Relaxed structures: Fm-3m Li3Sb(110) on F-43m YPtSb(110)

1 cell of Li3Sb(110) on 1 of YPtSb(110), with [1-10] along [1-10]; the film is strained by +0.6% and +0.6% in the plane and +0.1% along its normal. The learned potential PET-MAD placed the film on the substrate, for up to three pairs of terminations. DFT then relaxed up to 6 Å on each side of the interface, with the rest of the substrate held and the rest of the film rigid, and the same atoms of each slab alone.

The interface (30 Li, 10 Pt, 20 Sb and 10 Y atoms), relaxed in r2SCAN+rVV10:
70
Lattice="4.6425 0 0 0 6.5655 0 0 0 57.6" pbc="T T F"
Sb 2.32 6.561 6.75
Y 2.323 3.272 6.851
Pt 0.002 4.957 7.045
Y 0 0.022 9.174
Pt 2.319 1.679 9.155
Sb 4.642 3.266 9.18
Sb 2.321 0 11.492
Y 2.321 3.283 11.492
Pt 0 4.924 11.492
Y 0 0 13.813
Pt 2.321 1.641 13.813
Sb 0 3.283 13.813
Sb 2.321 0 16.135
Y 2.321 3.283 16.135
Pt 0 4.924 16.135
Y 0 0 18.456
Pt 2.321 1.641 18.456
Sb 0 3.283 18.456
Sb 2.321 0 20.777
Y 2.321 3.283 20.777
Pt 0 4.924 20.777
Y 0 0 23.098
Pt 2.321 1.641 23.098
Sb 0 3.283 23.098
Y 2.325 3.274 25.425
Pt 0.003 4.951 25.387
Sb 2.325 6.564 25.429
Pt 2.325 1.615 27.697
Sb 0.006 3.278 27.737
Y 0.006 6.494 27.742
Li 2.332 3.792 29.261
Sb 2.338 0 30.082
Li 0.034 1.818 30.204
Li 0.018 4.877 30.334
Li 2.378 1.753 32.353
Li 2.376 4.897 32.426
Sb 0.053 3.314 32.525
Li 0.087 0.106 32.55
Sb 2.358 0.044 34.762
Li 0.037 1.686 34.762
Li 2.358 3.327 34.762
Li 0.037 4.969 34.762
Li 0.037 0.044 37.07
Li 2.358 1.686 37.07
Sb 0.037 3.327 37.07
Li 2.358 4.969 37.07
Sb 2.358 0.044 39.379
Li 0.037 1.686 39.379
Li 2.358 3.327 39.379
Li 0.037 4.969 39.379
Li 0.037 0.044 41.687
Li 2.358 1.686 41.687
Sb 0.037 3.327 41.687
Li 2.358 4.969 41.687
Sb 2.358 0.044 43.996
Li 0.037 1.686 43.996
Li 2.358 3.327 43.996
Li 0.037 4.969 43.996
Li 0.037 0.044 46.304
Li 2.358 1.686 46.304
Sb 0.037 3.327 46.304
Li 2.358 4.969 46.304
Li 0.037 1.75 48.57
Li 2.355 3.326 48.584
Li 0.038 4.907 48.569
Sb 2.36 0.047 48.699
Li 0.045 0.043 50.594
Li 2.365 1.919 50.921
Sb 0.043 3.332 50.865
Li 2.365 4.738 50.927

The strained slab of Fm-3m Li3Sb(110) alone (30 Li and 10 Sb atoms), relaxed in r2SCAN+rVV10:
40
Lattice="4.6425 0 0 0 6.5655 0 0 0 34.56" pbc="T T F"
Li 0.051 1.457 6.846
Li 0.051 5.2 6.847
Sb 2.372 0.046 6.952
Li 2.372 3.325 7.203
Sb 0.05 3.328 9.106
Li 0.052 0.045 9.178
Li 2.372 1.618 9.237
Li 2.371 5.038 9.235
Sb 2.365 0.045 11.508
Li 0.044 1.687 11.508
Li 2.365 3.328 11.508
Li 0.044 4.969 11.508
Li 0.044 0.045 13.817
Li 2.365 1.687 13.817
Sb 0.044 3.328 13.817
Li 2.365 4.969 13.817
Sb 2.365 0.045 16.125
Li 0.044 1.687 16.125
Li 2.365 3.328 16.125
Li 0.044 4.969 16.125
Li 0.044 0.045 18.434
Li 2.365 1.687 18.434
Sb 0.044 3.328 18.434
Li 2.365 4.969 18.434
Sb 2.365 0.045 20.742
Li 0.044 1.687 20.742
Li 2.365 3.328 20.742
Li 0.044 4.969 20.742
Li 0.044 0.045 23.051
Li 2.365 1.687 23.051
Sb 0.044 3.328 23.051
Li 2.365 4.969 23.051
Li 0.044 1.751 25.317
Li 2.362 3.327 25.33
Li 0.045 4.907 25.315
Sb 2.366 0.048 25.445
Li 0.052 0.043 27.34
Sb 0.05 3.332 27.612
Li 2.372 1.919 27.668
Li 2.372 4.738 27.673
